Relaxed structures: I-42d CuGaTe2(110) on R3m GeTe(11-20)

1 cell of CuGaTe2(110) on 2 of GeTe(11-20), with [1-1-1] along [1-100]; the film is strained by +3.5% and −1.4% in the plane and −0.4% along its normal. The learned potential PET-MAD placed the film on the substrate, for up to three pairs of terminations. DFT then relaxed up to 6 Å on each side of the interface, with the rest of the substrate held and the rest of the film rigid, and the same atoms of each slab alone.

The interface (11 Cu, 11 Ga, 22 Ge and 44 Te atoms), relaxed in r2SCAN+rVV10:
88
Lattice="-4.0385 6.0019 0 -4.6005 -6.0019 0 0 0 60.48" pbc="T T F"
Te -4.815 -3.241 7.902
Te -4.534 2.761 7.902
Ge -4.619 0.068 8.171
Ge -0.3 0.068 8.171
Ge -2.521 -3.065 9.782
Ge -2.24 2.937 9.782
Te -6.836 -0.219 9.975
Te -2.517 -0.219 9.975
Te -4.778 -3.207 12.169
Ge -4.406 0.078 12.247
Ge -0.087 0.078 12.247
Te -4.497 2.795 12.169
Ge -2.319 -3.014 14.232
Te -6.787 -0.207 14.232
Te -2.467 -0.207 14.232
Ge -2.038 2.988 14.232
Te -4.768 -3.208 16.32
Ge -4.338 -0.013 16.32
Ge -0.019 -0.013 16.32
Te -4.487 2.794 16.32
Ge -2.319 -3.014 18.409
Te -6.787 -0.207 18.409
Te -2.467 -0.207 18.409
Ge -2.038 2.988 18.409
Te -4.768 -3.208 20.497
Ge -4.338 -0.013 20.497
Ge -0.019 -0.013 20.497
Te -4.487 2.794 20.497
Ge -2.319 -3.014 22.585
Te -6.787 -0.207 22.585
Te -2.467 -0.207 22.585
Ge -2.038 2.988 22.585
Ge -4.373 0.043 24.607
Ge -0.035 0.001 24.634
Te -4.76 -3.198 24.666
Te -4.502 2.812 24.663
Te -6.821 -0.184 26.779
Te -2.496 -0.177 26.786
Ge -2.067 2.961 26.815
Ge -2.489 -3.046 26.881
Ge -0.166 0.046 28.675
Te -4.756 -3.209 28.833
Ge -4.394 -0.063 28.792
Te -4.459 2.765 28.805
Te -7.131 -0.616 31.086
Te -2.821 -0.464 31.128
Cu -4.918 -2.002 31.172
Ga -4.817 3.909 31.172
Te -5.204 -3.573 33.171
Ga -7.077 0.933 33.222
Cu -2.726 0.962 33.254
Te -4.841 2.391 33.311
Ga -5.04 -2.072 35.332
Te -2.803 -0.587 35.284
Cu -4.741 3.947 35.345
Te -7.217 -0.575 35.381
Cu -7.044 0.94 37.444
Ga -2.746 0.931 37.437
Te -4.918 2.424 37.389
Te -5.107 -3.593 37.489
Cu -5.025 -2.063 39.549
Te -7.124 -0.591 39.504
Te -2.899 -0.577 39.605
Ga -4.765 3.933 39.557
Te -5.199 -3.578 41.615
Ga -7.066 0.931 41.663
Cu -2.725 0.94 41.67
Te -4.826 2.409 41.715
Te -2.804 -0.591 43.73
Ga -5.046 -2.069 43.783
Te -7.218 -0.577 43.831
Cu -4.744 3.939 43.776
Te -4.918 2.424 45.842
Te -5.107 -3.593 45.941
Cu -7.044 0.94 45.896
Ga -2.746 0.931 45.889
Cu -5.023 -2.049 48.004
Te -7.13 -0.579 47.95
Ga -4.751 3.918 48.011
Te -2.878 -0.581 48.071
Te -5.253 -3.611 50.047
Ga -7.073 0.987 50.099
Te -4.797 2.381 50.153
Cu -2.741 0.762 50.277
Cu -4.836 4.445 51.607
Ga -4.937 -1.596 51.67
Te -7.209 -0.456 52.285
Te -2.849 -0.455 52.544

The strained slab of I-42d CuGaTe2(110) alone (11 Cu, 11 Ga and 22 Te atoms), relaxed in r2SCAN+rVV10:
44
Lattice="-4.0385 6.0019 0 -4.6005 -6.0019 0 0 0 35.84" pbc="T T F"
Te -2.914 -0.453 7.065
Te -7.173 -0.479 7.308
Cu -4.962 -1.61 7.93
Ga -4.881 4.448 7.989
Cu -2.652 0.765 9.312
Te -5.193 -3.599 9.446
Ga -7.016 0.979 9.478
Te -4.734 2.371 9.542
Te -2.81 -0.588 11.521
Ga -5.051 -2.073 11.592
Te -7.2 -0.545 11.634
Cu -4.719 3.954 11.574
Te -4.91 2.433 13.644
Te -5.099 -3.583 13.744
Cu -7.036 0.949 13.699
Ga -2.738 0.94 13.692
Cu -5.017 -2.054 15.805
Te -7.116 -0.582 15.759
Ga -4.757 3.942 15.812
Te -2.891 -0.568 15.86
Te -5.191 -3.569 17.87
Ga -7.058 0.94 17.918
Cu -2.717 0.949 17.925
Te -4.818 2.418 17.97
Ga -5.038 -2.06 20.038
Te -2.796 -0.582 19.985
Cu -4.736 3.948 20.031
Te -7.21 -0.568 20.086
Ga -2.738 0.94 22.144
Te -4.91 2.433 22.097
Te -5.099 -3.583 22.196
Cu -7.036 0.949 22.151
Te -7.122 -0.57 24.205
Cu -5.015 -2.04 24.259
Te -2.87 -0.571 24.326
Ga -4.743 3.927 24.266
Te -5.245 -3.602 26.302
Ga -7.065 0.996 26.354
Te -4.789 2.391 26.408
Cu -2.733 0.771 26.532
Ga -4.929 -1.587 27.925
Cu -4.828 4.455 27.862
Te -7.201 -0.447 28.54
Te -2.841 -0.446 28.799
